Relaxed point defects in MgP2N4 (I-4)

Each is one defect in a periodic cell, named by the atoms that it adds and removes. Nearby atoms may have rearranged, and its site needn't be the most stable one. Unless it was free, the lattice is the bulk crystal's, which may come from another functional.

One N vacancy (Mg12N47P24, charge +3), loosely relaxed in r2SCAN+rVV10:
83
Lattice="4.6047 -4.6047 7.071 -4.6047 4.6047 7.071 -4.6047 -9.2095 0" pbc="T T T"
N -0.844 -1.212 0.862
P -0.029 -2.312 1.808
P -4.743 -6.62 2.009
N -3.301 -6.301 2.445
N 1.096 -1.482 2.637
N -5.698 -7.642 2.733
N -1.165 -3.02 2.683
Mg -0.004 -4.622 3.41
P -2.333 -11.464 3.51
P -2.205 -6.956 3.514
P -2.309 -2.271 3.57
Mg -4.593 -9.202 3.733
Mg -4.69 -4.382 3.964
N -1.546 -5.722 4.331
N -1.577 -10.356 4.439
N -3.008 -8.035 4.418
N -6.22 -5.771 4.44
N 1.527 -3.444 4.366
N -3.086 1.142 4.443
N -3.007 -3.418 4.486
N -1.575 -1.112 4.457
P 2.245 -4.613 5.208
P -2.303 -9.193 5.312
P -6.93 -4.604 5.3
P -2.254 -4.614 5.284
P -2.322 0.025 5.345
N -3.438 -5.371 6.115
N 1.172 -5.374 6.146
N -5.725 -3.875 6.103
N 3.461 -3.887 6.119
N -3.47 -9.922 6.17
N -1.163 -8.46 6.204
N -1.13 -3.901 6.188
N -3.458 -0.721 6.216
N -1.172 0.77 6.223
N -7.962 -5.301 6.382
Mg -6.636 -2.124 6.74
P -4.549 -4.603 7.039
Mg -2.266 -2.302 6.981
Mg 2.253 -2.326 6.973
P -4.613 -9.196 7.093
P 0.004 -9.186 7.062
Mg 2.176 -6.974 7.078
Mg -2.31 -6.905 7.077
P 0.017 -4.643 7.064
P -4.602 0.014 7.105
Mg -6.844 -6.952 7.295
N -0.757 -10.444 7.877
N -5.3 -5.715 7.939
N 0.777 -3.477 7.926
N -3.821 -3.419 7.869
N 0.714 -8.101 8.021
N -3.858 -8.05 8.004
N -0.726 -5.804 7.95
N -0.73 -1.171 7.967
N -5.324 -1.148 7.995
N -3.877 1.173 8.003
P -4.593 -6.857 8.839
P 0.015 -2.351 8.811
P -4.548 -2.325 8.817
P -0.019 -6.929 8.885
N -5.81 -7.583 9.644
N -5.667 -3.099 9.718
N -1.109 -3.089 9.722
N -3.41 -1.572 9.694
N 1.162 -1.587 9.684
N -1.161 -7.664 9.788
N 1.122 -6.172 9.757
N -3.469 -6.146 9.765
Mg -0.028 0.023 10.339
P -2.338 -6.916 10.639
P -2.263 -2.317 10.572
P 2.231 -2.319 10.641
Mg -4.587 -4.616 10.688
Mg -0.014 -4.638 10.65
N -1.51 -1.121 11.444
N -3.11 -8.093 11.511
N -3.018 -3.44 11.492
N -1.575 -5.795 11.585
P -2.303 -4.568 12.382
N -3.469 -5.327 13.242
N -1.171 -3.849 13.299
P -0.228 -0.386 13.836

One N vacancy (Mg12N47P24, charge -3), loosely relaxed in r2SCAN+rVV10:
83
Lattice="4.6047 -4.6047 7.071 -4.6047 4.6047 7.071 -4.6047 -9.2095 0" pbc="T T T"
N -0.79 -1.236 0.712
P -3.703 -7.049 1.565
P -0.047 -2.281 1.683
N -1.154 -3.034 2.614
N 1.102 -1.507 2.554
N -1.585 1.38 2.593
N -3.139 -6 2.843
N -1.056 -7.652 2.872
Mg -4.738 -4.87 3.127
Mg -4.579 -8.876 3.151
Mg -0.086 -4.587 3.48
P -2.306 -2.304 3.52
P 2.226 -2.274 3.471
P -2.196 -6.857 3.761
N 1.449 -3.439 4.316
N -1.639 -10.356 4.377
N -6.161 -5.791 4.384
N -3.032 -3.478 4.392
N -1.579 -1.111 4.353
N -3.01 -8.027 4.609
N -1.43 -5.752 4.718
N -3.164 1.188 4.667
P -6.885 -4.623 5.236
P 2.191 -4.49 5.297
P -2.302 -0.04 5.315
P -2.341 -9.304 5.387
P -2.324 -4.542 5.373
N -8.133 -5.356 5.97
N 3.375 -3.785 6.13
N -3.452 -5.317 6.246
N 1.085 -5.23 6.211
N -5.773 -3.896 6.173
N -3.413 -0.821 6.243
N -1.147 0.697 6.191
N -3.43 -10.042 6.31
N -1.148 -8.616 6.267
N -1.244 -3.752 6.315
Mg 2.29 -6.876 6.828
Mg -6.784 -2.227 6.776
Mg -2.388 2.273 6.823
Mg -2.291 -6.94 6.911
P 0.096 -9.299 7.071
P -4.649 -4.631 7.089
P -0.064 -4.529 7.127
P -4.578 -0.04 7.081
P 0.006 -0.023 7.087
Mg -2.359 -2.284 7.277
Mg -1.981 -11.758 7.761
N -3.866 -8.034 7.937
N 0.807 -8.024 7.855
N -5.421 -5.809 7.915
N -0.768 -5.768 7.941
N -3.858 1.146 7.936
N -3.946 -3.478 8.015
N -5.347 -1.184 7.964
N -0.788 -1.116 8.004
N -0.366 -10.479 8.081
N 0.664 -3.43 8.083
P -4.646 -6.922 8.822
P 0.027 -6.923 8.768
P -4.66 -2.329 8.899
P -0.061 -2.23 8.906
N -1.143 -7.679 9.624
N -5.762 -7.652 9.749
N -3.497 -6.15 9.707
N 1.126 -6.186 9.697
N -1.227 -3.003 9.739
N -3.486 -1.525 9.706
N 0.994 -1.507 9.878
P -2.277 -6.894 10.509
Mg 0.082 -4.553 10.475
P 2.199 -2.384 10.64
P -2.35 -2.238 10.625
Mg -4.601 -4.655 10.792
Mg -4.644 -9.159 10.87
N -1.515 -5.7 11.359
N -2.975 -8.015 11.459
N -3.044 -3.395 11.532
N -1.663 -1.1 11.553
P -2.251 -4.587 12.294
N -3.432 -5.344 13.082
N -1.133 -3.921 13.24
P -4.605 -9.137 14.092

One N vacancy (Mg12N47P24, charge +1), loosely relaxed in r2SCAN+rVV10:
83
Lattice="4.6047 -4.6047 7.071 -4.6047 4.6047 7.071 -4.6047 -9.2095 0" pbc="T T T"
N -0.784 -1.106 0.953
P -4.705 -7.111 1.653
P -0.007 -2.237 1.823
N -3.338 -6.464 2.28
N -1.153 -3.013 2.669
N 1.117 -1.488 2.727
N -5.724 -7.691 2.757
Mg -4.633 -4.686 3.336
P -2.243 -7.009 3.407
Mg -0.002 -4.612 3.47
P -2.349 -2.311 3.534
P -2.305 -11.488 3.552
Mg -0.033 -0.03 3.818
N -1.629 -5.756 4.238
N -3.002 -8.062 4.376
N -3.105 -3.509 4.351
N 1.566 -3.464 4.417
N -3.09 1.165 4.449
N -1.547 -10.363 4.472
N -6.217 -5.716 4.467
N -1.65 -1.175 4.495
P -2.335 -4.659 5.209
P -2.294 -9.187 5.301
P 2.323 -4.623 5.284
P -2.361 0.024 5.343
P -6.912 -4.516 5.356
N -3.504 -9.897 6.126
N -3.456 -5.373 6.14
N -1.151 -3.936 6.068
N -1.166 -8.475 6.225
N 1.189 -5.388 6.166
N -5.759 -3.777 6.231
N 3.418 -3.822 6.198
N -3.469 -0.706 6.25
N -1.181 0.774 6.182
N -8.013 -5.163 6.394
Mg -2.247 -2.312 6.907
Mg 2.195 -2.289 6.893
P -4.567 -4.567 7.045
P -0.004 -4.64 7.005
P -0.017 -9.268 7.08
Mg -2.329 -6.904 7.097
Mg -6.894 -6.843 7.109
P -0.029 0.027 7.077
Mg 2.274 -6.919 7.175
P 4.505 -4.529 7.154
Mg -6.802 -2.151 7.24
P -4.586 0.048 7.156
N -0.786 -10.501 7.88
N -0.74 -5.796 7.903
N -5.314 -5.718 7.939
N -3.767 -3.408 7.884
N 0.711 -3.447 7.873
N -0.745 -1.163 7.939
N 0.705 -8.142 8.034
N -3.882 -8.043 7.977
N -3.85 1.245 7.997
N -5.265 -1.106 8.088
P -4.608 -6.86 8.841
P -0.034 -6.921 8.836
P -4.485 -2.321 8.85
P 0.005 -2.323 8.81
N -5.771 -7.602 9.701
N -1.183 -7.645 9.72
N 1.125 -6.164 9.692
N -3.46 -6.137 9.735
N -5.63 -3.136 9.688
N -1.103 -3.066 9.733
N 1.168 -1.575 9.679
N -3.394 -1.575 9.772
Mg -4.587 -9.185 10.485
P -2.313 -6.887 10.629
Mg 0 -4.618 10.594
P -2.235 -2.313 10.638
P 2.275 -2.292 10.636
Mg -4.55 -4.625 10.702
N -3.074 -8.043 11.497
N -1.542 -5.741 11.515
N -2.994 -3.453 11.538
N -1.48 -1.128 11.486
P -2.273 -4.604 12.419
N -3.436 -5.379 13.277
N -1.178 -3.863 13.361

One N vacancy (Mg12N47P24, charge -1), relaxed in r2SCAN+rVV10:
83
Lattice="4.6047 -4.6047 7.071 -4.6047 4.6047 7.071 -4.6047 -9.2095 0" pbc="T T T"
N -0.821 -1.334 0.782
P -0.049 -2.394 1.713
P -4.359 -6.705 1.762
N -5.639 -7.576 2.512
N 1.125 -1.6 2.552
N -1.225 -7.569 2.692
N -1.131 -3.131 2.685
N -3.48 -5.956 2.946
Mg -4.587 -9.187 3.362
P -6.81 -6.906 3.47
P -2.264 -2.322 3.54
P -2.337 -6.827 3.665
Mg -0.007 -4.623 3.652
Mg -4.63 -4.496 3.7
N -1.587 -10.328 4.33
N -2.944 1.11 4.328
N -3.082 -8.068 4.45
N -6.116 -5.756 4.405
N 1.539 -3.435 4.391
N -1.48 -1.147 4.365
N -3.022 -3.418 4.493
N -1.525 -5.751 4.606
P -2.308 -9.233 5.292
P -6.948 -4.67 5.281
P 2.27 -4.541 5.321
P -2.239 -0.024 5.254
P -2.313 -4.561 5.396
N -8.147 -5.489 5.986
N -1.145 -8.455 6.122
N -3.416 -0.766 6.12
N -3.387 -10.001 6.236
N -3.481 -5.313 6.241
N 1.097 -5.287 6.162
N 3.43 -3.858 6.211
N -1.134 0.713 6.183
N -5.864 -3.904 6.252
N -1.197 -3.802 6.296
Mg 2.294 -6.909 6.813
P 0.02 -9.15 7.03
Mg -2.285 -6.902 7.038
P -4.6 -0.043 7.001
Mg -2.336 2.265 7.03
P -4.571 -9.234 7.064
P -4.668 -4.62 7.119
P -0.013 -4.571 7.115
Mg -7.062 -2.36 7.141
P -4.578 4.532 7.102
Mg -2.343 -2.274 7.178
Mg -2.173 -11.531 7.334
N 0.792 -7.961 7.844
N -3.845 -8.049 7.926
N -5.376 -1.19 7.874
N -3.862 1.08 7.918
N -0.696 -10.198 8.021
N -5.393 -5.802 7.981
N -0.742 -5.742 7.986
N -3.938 -3.465 8.025
N 0.756 -3.451 8.019
N -0.731 -1.156 7.969
P -4.61 -6.952 8.838
P 0.044 -6.9 8.818
P -4.678 -2.274 8.851
P 0.014 -2.283 8.866
N -5.738 -7.699 9.734
N -1.11 -7.661 9.688
N -3.467 -6.187 9.703
N 1.164 -6.188 9.749
N -1.148 -3.011 9.748
N -3.505 -1.548 9.724
N 1.178 -1.547 9.722
Mg -4.633 -4.59 10.537
P -2.289 -6.933 10.559
Mg 0.029 -4.6 10.603
P -2.336 -2.289 10.611
P -2.321 2.297 10.554
Mg -0.003 -0.045 10.746
N -1.555 -5.762 11.423
N -3.018 -8.087 11.46
N -3.067 -3.474 11.476
N -1.626 -1.143 11.533
P -2.301 -4.648 12.323
N -3.444 -5.356 13.227
N -1.127 -3.903 13.158

One N vacancy (Mg12N47P24, charge +2, atomic moments summing to 0.6 μB), loosely relaxed in r2SCAN+rVV10:
83
Lattice="4.6047 -4.6047 7.071 -4.6047 4.6047 7.071 -4.6047 -9.2095 0" pbc="T T T"
N -0.81 -1.147 0.918
P -4.723 -6.962 1.765
P -0.015 -2.258 1.829
N -3.269 -6.503 2.235
N -1.163 -3.008 2.677
N 1.102 -1.475 2.711
N -5.696 -7.666 2.799
P -2.203 -7.016 3.428
Mg -0.003 -4.624 3.416
P -2.319 -11.478 3.538
Mg -4.676 -4.544 3.529
P -2.346 -2.293 3.544
Mg -0.015 -0.025 3.845
N -1.623 -5.736 4.229
N -2.994 -8.049 4.383
N -3.093 -3.478 4.386
N 1.551 -3.46 4.394
N -1.559 -10.365 4.474
N -6.214 -5.718 4.467
N -1.638 -1.156 4.49
N -3.092 1.167 4.462
P -2.322 -4.646 5.218
P 2.298 -4.63 5.237
P -2.293 -9.181 5.306
P -6.917 -4.522 5.333
P -2.354 0.025 5.353
N -3.5 -9.891 6.13
N -3.462 -5.371 6.12
N 1.183 -5.388 6.14
N -1.149 -3.929 6.083
N -1.164 -8.464 6.222
N -5.78 -3.789 6.219
N 3.427 -3.845 6.158
N -1.175 0.771 6.193
N -3.463 -0.71 6.255
N -5.776 0.73 6.29
N -8.002 -5.23 6.362
Mg -2.244 -2.312 6.92
Mg 2.207 -2.304 6.865
P 4.467 -4.683 7.022
P -4.571 -4.572 7.035
P 0.002 -4.638 7
P -4.628 -9.183 7.09
P -0.008 -9.229 7.077
Mg -2.333 -6.895 7.104
Mg 2.239 -6.945 7.124
Mg -6.872 -6.883 7.16
Mg -6.817 -2.15 7.239
P -4.587 0.031 7.16
N -0.794 -10.475 7.882
N -0.734 -5.791 7.9
N -5.314 -5.715 7.929
N 0.736 -3.45 7.861
N -3.772 -3.416 7.866
N 0.708 -8.127 8.042
N -3.878 -8.043 7.995
N -0.736 -1.163 7.956
N -3.855 1.227 8.012
N -5.266 -1.121 8.095
P -0.034 -6.904 8.844
P -4.61 -6.847 8.84
P -4.474 -2.337 8.844
P 0.017 -2.339 8.802
N -5.791 -7.585 9.678
N -1.192 -7.63 9.72
N 1.117 -6.154 9.713
N -3.472 -6.128 9.745
N -5.602 -3.144 9.712
N -1.088 -3.084 9.728
N -3.374 -1.588 9.749
N 1.175 -1.588 9.679
Mg -4.603 -9.184 10.403
P -2.329 -6.883 10.631
Mg -0.005 -4.624 10.63
P -2.224 -2.327 10.623
Mg -4.545 -4.629 10.736
P 2.254 -2.288 10.659
N -3.092 -8.058 11.484
N -1.553 -5.757 11.53
N -2.981 -3.451 11.545
N -1.475 -1.127 11.462
P -2.27 -4.608 12.422
N -3.448 -5.368 13.282

One N vacancy (Mg12N47P24, charge -2, atomic moments summing to 0.6 μB), loosely relaxed in r2SCAN+rVV10:
83
Lattice="4.6047 -4.6047 7.071 -4.6047 4.6047 7.071 -4.6047 -9.2095 0" pbc="T T T"
N -0.825 -1.295 0.759
P -3.795 -6.857 1.47
P -0.048 -2.332 1.713
N -5.992 -7.753 2.581
N 1.097 -1.53 2.574
N -1.145 -3.088 2.654
N -1.097 -7.648 2.814
N -3.285 -6.082 2.857
Mg -4.64 -9.035 3.324
Mg -4.708 -4.757 3.287
P -2.309 -2.331 3.522
P 2.247 -2.277 3.486
P -2.329 2.229 3.543
Mg -0.049 -4.602 3.595
P -2.239 -6.903 3.726
N -1.612 -10.352 4.377
N -6.161 -5.785 4.416
N -3.066 -3.503 4.387
N 1.487 -3.422 4.357
N -1.566 -1.145 4.366
N -3.053 -8.08 4.538
N -3.118 1.156 4.568
N -1.492 -5.775 4.66
P -6.908 -4.632 5.268
P 2.228 -4.489 5.318
P -2.299 -0.046 5.304
P -2.334 -9.296 5.368
P -2.343 -4.57 5.368
N -8.132 -5.363 6.032
N -1.163 -8.545 6.221
N 1.08 -5.247 6.177
N -5.788 -3.894 6.194
N 3.376 -3.795 6.207
N -3.419 -0.816 6.219
N -1.14 0.693 6.175
N -3.412 -10.033 6.307
N -3.467 -5.329 6.254
N -1.238 -3.773 6.273
Mg -6.765 -2.195 6.736
Mg 2.288 -6.879 6.805
Mg -2.361 2.273 6.884
P 0.078 -9.218 7.026
Mg -2.299 -6.925 6.993
P -4.653 -4.623 7.106
P 4.565 -4.605 7.087
P -0.055 -4.538 7.104
P -4.581 -0.038 7.067
P 0.012 -0.025 7.085
Mg -2.346 -2.288 7.245
Mg -2.022 -11.703 7.742
N 0.804 -7.985 7.837
N -3.867 -8.036 7.94
N -5.418 -5.8 7.938
N -0.765 -5.75 7.946
N -5.355 -1.183 7.944
N -3.852 1.129 7.935
N -0.43 -10.379 8.034
N -3.931 -3.469 8.016
N -0.777 -1.123 8.001
N 0.682 -3.442 8.057
P -4.642 -6.922 8.827
P 0.029 -6.904 8.773
P -4.658 -2.312 8.887
P -0.038 -2.247 8.886
N -1.141 -7.667 9.628
N -5.76 -7.657 9.743
N -3.489 -6.158 9.707
N 1.135 -6.186 9.709
N -1.202 -2.993 9.743
N -3.494 -1.515 9.715
N 1.072 -1.532 9.81
P -2.282 -6.904 10.523
Mg 0.056 -4.566 10.498
P -2.335 -2.222 10.616
Mg -4.598 -4.635 10.744
Mg -4.619 -9.186 10.783
N -1.524 -5.717 11.385
N -2.988 -8.03 11.469
N -3.038 -3.387 11.509
N -1.63 -1.086 11.544
P -2.258 -4.573 12.285
N -3.45 -5.315 13.074
N -1.126 -3.911 13.22

One P vacancy (Mg12N48P23, charge -5), loosely relaxed in r2SCAN+rVV10:
83
Lattice="4.6047 -4.6047 7.071 -4.6047 4.6047 7.071 -4.6047 -9.2095 0" pbc="T T T"
N -0.78 -1.291 0.686
Mg -3.011 -6.518 0.756
N -3.924 -8.263 0.851
P -0.049 -2.313 1.707
N 1.118 -1.54 2.541
N -1.151 -3.037 2.647
N -5.997 -7.691 2.699
N -3.207 -6.097 2.702
Mg -4.256 -8.597 2.811
Mg -4.979 -5.252 2.8
Mg -0.064 -4.624 3.451
P -2.248 -6.826 3.639
P -2.302 -2.306 3.568
P -2.365 2.227 3.64
N -1.647 -10.354 4.342
N 1.496 -3.476 4.304
N -3.07 -8.019 4.45
N -3.007 -3.45 4.445
N -1.593 -1.144 4.425
N -6.151 -5.794 4.46
N -1.45 -5.74 4.646
N -3.158 1.133 4.635
P -2.369 -9.228 5.274
P -6.846 -4.582 5.283
P 2.239 -4.53 5.278
P -2.308 -4.545 5.36
P -2.299 -0.061 5.351
N -1.115 -8.421 5.963
N -8.1 -5.394 5.967
N 3.458 -3.865 6.085
N -3.437 -9.943 6.216
N 1.123 -5.241 6.196
N -5.778 -3.871 6.227
N -5.729 0.633 6.192
N -1.183 0.71 6.249
N -3.426 -5.315 6.256
N -1.192 -3.767 6.308
N -3.411 -0.844 6.297
Mg 2.304 -6.908 6.746
Mg -2.249 -6.894 6.916
Mg -2.355 2.29 6.915
P -0.038 -9.148 6.968
P -4.568 -9.202 7.069
P -4.645 -4.611 7.076
P -0.006 -4.518 7.126
P -4.597 -0.091 7.117
Mg -2.303 -2.303 7.285
N 0.78 -7.918 7.745
Mg -1.609 -11.898 7.822
N -0.682 -10.161 7.907
N -3.827 -8.01 7.928
N -5.386 -5.803 7.936
N -0.733 -5.714 7.976
N -3.899 -3.479 8.003
N -5.387 -1.185 8.044
N -0.705 -1.124 7.997
N -3.871 1.108 7.965
N 0.783 -3.42 8.054
P -4.606 -6.909 8.834
P 0.048 -6.908 8.777
P -4.64 -2.357 8.889
P 0.03 -2.244 8.89
N -1.122 -7.679 9.608
N -5.735 -7.669 9.737
N -3.476 -6.151 9.736
N 1.151 -6.186 9.716
N -1.168 -3.03 9.698
N -3.444 -1.571 9.703
N -5.646 -3.063 9.913
N 1.033 -1.537 9.918
P -2.247 -6.922 10.525
Mg 0.061 -4.588 10.502
P -2.359 2.314 10.527
P -2.305 -2.3 10.605
Mg -4.608 -9.185 10.871
Mg -4.604 -4.626 10.858
N -2.959 -8.061 11.421
N -1.497 -5.731 11.365
N -2.979 -3.45 11.534
N -1.629 -1.153 11.537
P -2.242 -4.681 12.342
N -3.463 -5.347 13.147
P 0.035 -0.061 14.047

One P vacancy (Mg12N48P23, charge -4, atomic moments summing to 0.7 μB), loosely relaxed in r2SCAN+rVV10:
83
Lattice="4.6047 -4.6047 7.071 -4.6047 4.6047 7.071 -4.6047 -9.2095 0" pbc="T T T"
Mg -3.014 -6.525 0.733
N -0.774 -1.296 0.701
N -3.937 -8.266 0.893
P -0.052 -2.335 1.711
N 1.123 -1.567 2.541
N -5.975 -7.71 2.724
N -3.236 -6.095 2.723
N -1.156 -3.048 2.652
Mg -4.295 -8.759 2.837
Mg -4.937 -5.072 2.827
Mg -0.032 -4.617 3.453
P -2.239 -6.87 3.645
P -2.302 -2.303 3.565
P -2.371 2.265 3.646
N 1.511 -3.476 4.321
N -1.642 -10.349 4.351
N -3.086 -8.042 4.413
N -6.132 -5.771 4.418
N -3.022 -3.455 4.434
N -1.583 -1.14 4.421
N -1.462 -5.727 4.574
N -3.149 1.123 4.574
P -2.376 -9.228 5.279
P -6.838 -4.584 5.285
P -2.308 -4.55 5.348
P 2.26 -4.539 5.28
P -2.3 -0.053 5.343
N -1.148 -8.402 5.993
N -8.066 -5.411 5.997
N 3.484 -3.882 6.09
N -3.456 -9.935 6.205
N 1.134 -5.25 6.191
N -5.759 -3.88 6.214
N -1.198 0.727 6.248
N -3.411 -5.331 6.25
N -1.18 -3.774 6.275
N -3.426 -0.834 6.271
Mg 2.302 -6.908 6.76
P -0.056 -9.139 6.983
Mg -2.26 -6.896 7.015
Mg -2.347 2.292 7.015
P -4.551 4.533 6.992
P -4.582 -9.198 7.066
P -4.63 -4.615 7.072
P 0.008 -4.512 7.108
P -4.613 -0.094 7.105
Mg -2.303 -2.303 7.243
Mg -1.597 -11.896 7.807
N 0.771 -7.916 7.765
N -3.839 -8.019 7.939
N -5.373 -5.794 7.945
N -0.673 -10.155 7.952
N -0.725 -5.692 7.976
N -3.886 -3.479 7.993
N 0.796 -3.409 8.034
N -5.403 -1.196 8.03
N -0.718 -1.125 7.988
N -3.88 1.087 7.971
P -4.606 -6.909 8.84
P 0.051 -6.881 8.78
P -4.637 -2.359 8.874
P 0.029 -2.244 8.874
N -1.127 -7.649 9.608
N -5.736 -7.666 9.737
N -3.474 -6.154 9.736
N 1.156 -6.17 9.72
N -1.159 -3.027 9.694
N -3.452 -1.575 9.7
N -5.662 -3.075 9.883
N 1.05 -1.529 9.887
P -2.256 -6.916 10.542
Mg 0.032 -4.593 10.508
P -2.349 2.309 10.543
P -2.304 -2.301 10.598
Mg -4.609 -9.182 10.838
Mg -4.603 -4.631 10.828
N -2.963 -8.067 11.428
N -1.511 -5.731 11.383
N -2.99 -3.449 11.524
N -1.617 -1.155 11.526
P -2.261 -4.672 12.346
N -3.485 -5.331 13.155
N -1.137 -3.962 13.26

One interstitial N atom (Mg12N49P24, charge +1), loosely relaxed in r2SCAN+rVV10:
85
Lattice="4.6047 -4.6047 7.071 -4.6047 4.6047 7.071 -4.6047 -9.2095 0" pbc="T T T"
N -0.821 -1.225 0.894
N -3.946 -8.06 0.963
P -0.028 -2.315 1.813
P -4.708 -6.798 1.925
N -5.814 -7.681 2.678
N -1.144 -3.068 2.704
N 1.096 -1.512 2.678
N -3.554 -6.128 2.795
P -2.331 -11.477 3.543
Mg 0.005 -4.617 3.547
P -2.315 -6.883 3.568
P -2.302 -2.33 3.587
Mg -0.031 0.007 3.726
Mg -4.654 -4.569 3.858
N -1.568 -10.34 4.431
N -3.04 -8.051 4.449
N -6.27 -5.827 4.422
N -1.525 -5.747 4.425
N 1.552 -3.439 4.434
N -3.132 1.092 4.4
N -3.011 -3.467 4.511
N -1.583 -1.158 4.464
P -2.301 -9.195 5.325
P -6.938 -4.651 5.287
P -2.247 -4.633 5.344
P 2.29 -4.611 5.279
P -2.354 -0.008 5.306
N -5.597 -3.967 5.918
N -3.467 -9.943 6.178
N -1.166 -8.472 6.225
N -3.372 -5.398 6.231
N 1.171 -5.367 6.182
N -1.125 -3.885 6.229
N 3.444 -3.885 6.194
N -3.473 -0.733 6.215
N -1.189 0.752 6.163
N -8.041 -5.346 6.265
Mg -6.383 -2.131 6.437
P -4.573 -4.633 7.021
Mg -2.321 -2.313 7.025
P 0.016 -9.223 7.07
Mg 2.247 -6.942 7.082
P 0.023 -4.635 7.097
Mg 2.279 -2.308 7.051
P -4.61 0.042 7.09
P -0.032 0.003 7.057
Mg -2.3 2.287 7.106
Mg -2.284 -6.938 7.159
N -7.408 -3.152 7.765
N -0.742 -10.402 7.934
N -5.363 -5.741 7.919
N -3.923 -3.419 7.895
N -0.77 -1.167 7.925
N -5.355 -1.117 7.939
N -3.902 -8.055 7.968
N 0.747 -8.088 7.976
N -0.708 -5.789 8.004
N 0.758 -3.464 7.97
N -3.867 1.187 7.978
P -4.638 -6.882 8.821
P -4.653 -2.286 8.811
P -0.03 -2.313 8.807
P 0.012 -6.962 8.877
N -5.798 -7.606 9.694
N -3.477 -6.164 9.716
N -1.183 -3.054 9.675
N -5.773 -3.03 9.737
N -3.492 -1.553 9.691
N 1.093 -1.571 9.709
N -1.157 -7.689 9.754
N 1.138 -6.221 9.77
Mg -0.041 -4.634 10.514
Mg -0.035 0.022 10.481
P -2.336 -6.932 10.594
Mg -4.626 -4.589 10.618
P -2.32 -2.279 10.555
P 2.204 -2.348 10.609
N -1.566 -1.116 11.434
N -3.081 -8.083 11.504
N -1.585 -5.768 11.524
N -3.061 -3.428 11.452
P -2.333 -4.538 12.35
N -3.463 -5.326 13.202
N -1.175 -3.838 13.251
P -0.105 -0.147 14.106

One interstitial N atom (Mg12N49P24, charge +3), loosely relaxed in r2SCAN+rVV10:
85
Lattice="4.6047 -4.6047 7.071 -4.6047 4.6047 7.071 -4.6047 -9.2095 0" pbc="T T T"
N -0.707 -1.147 0.984
N -3.746 -8.027 1.191
P 0.028 -2.333 1.844
P -4.752 -6.746 1.902
N -1.724 -7.504 2.221
N -5.848 -7.658 2.602
N -1.122 -3.089 2.699
N 1.133 -1.555 2.726
N -3.724 -5.982 2.852
P -2.311 -11.499 3.594
P -2.568 -6.786 3.602
P -2.282 -2.343 3.582
Mg -0.087 -0.018 3.589
Mg 0.017 -4.595 3.665
Mg -4.699 -4.469 3.9
N -3.144 1.092 4.334
N -3.1 -8.073 4.368
N -6.297 -5.819 4.374
N -1.566 -5.807 4.351
N -1.585 -10.324 4.465
N -2.989 -3.469 4.537
N 1.596 -3.429 4.538
N -1.579 -1.163 4.457
P -2.343 -9.173 5.322
P -6.921 -4.672 5.277
P -2.24 -4.675 5.328
P 2.354 -4.631 5.33
P -2.357 0.021 5.262
N -5.604 -3.976 5.942
N -1.063 -3.961 6.148
N -1.197 0.784 6.124
N -3.49 -9.916 6.169
N -1.193 -8.427 6.192
N -3.359 -5.429 6.228
N 1.243 -5.391 6.24
N 3.536 -3.89 6.233
N -3.473 -0.708 6.171
N -7.957 -5.32 6.336
Mg -6.562 -2.189 6.371
Mg -2.278 -2.323 6.814
P -0.006 -9.197 7.024
P -4.567 -4.673 7.017
Mg 2.245 -2.322 6.982
P -0.064 0.019 7.034
P -4.592 0.071 7.039
P 0.058 -4.66 7.101
Mg -2.273 2.264 7.126
P -4.595 4.515 7.098
Mg 2.305 -6.91 7.241
Mg -2.291 -6.942 7.264
N -0.738 -10.434 7.829
N -5.39 -1.139 7.812
N -5.346 -5.756 7.933
N -3.917 -3.445 7.881
N -0.821 -1.169 7.859
N -3.927 -8.07 7.982
N 0.741 -8.108 7.953
N -0.694 -5.789 8.023
N 0.732 -3.458 7.968
N -3.85 1.171 7.98
N -7.011 -3.449 8.319
P -4.612 -2.249 8.654
P -4.635 -6.895 8.845
P -0.081 -2.29 8.766
P 0.027 -6.981 8.866
N -1.244 -3.032 9.624
N 1.175 -6.253 9.736
N -3.451 -6.18 9.721
N 1.046 -1.549 9.672
N -1.146 -7.69 9.752
N -5.771 -7.605 9.752
N -3.663 -1.608 9.754
Mg -0.032 -4.622 10.38
Mg -4.624 -9.182 10.498
P -2.349 -2.284 10.544
P 2.164 -2.333 10.549
P -2.299 -6.918 10.599
Mg -4.438 -4.889 11.024
N -1.591 -1.097 11.381
N -1.554 -5.734 11.519
N -3.06 -3.417 11.458
N -3.048 -8.043 11.56
P -2.264 -4.479 12.354
N -3.473 -5.292 13.126
N -1.158 -3.758 13.268
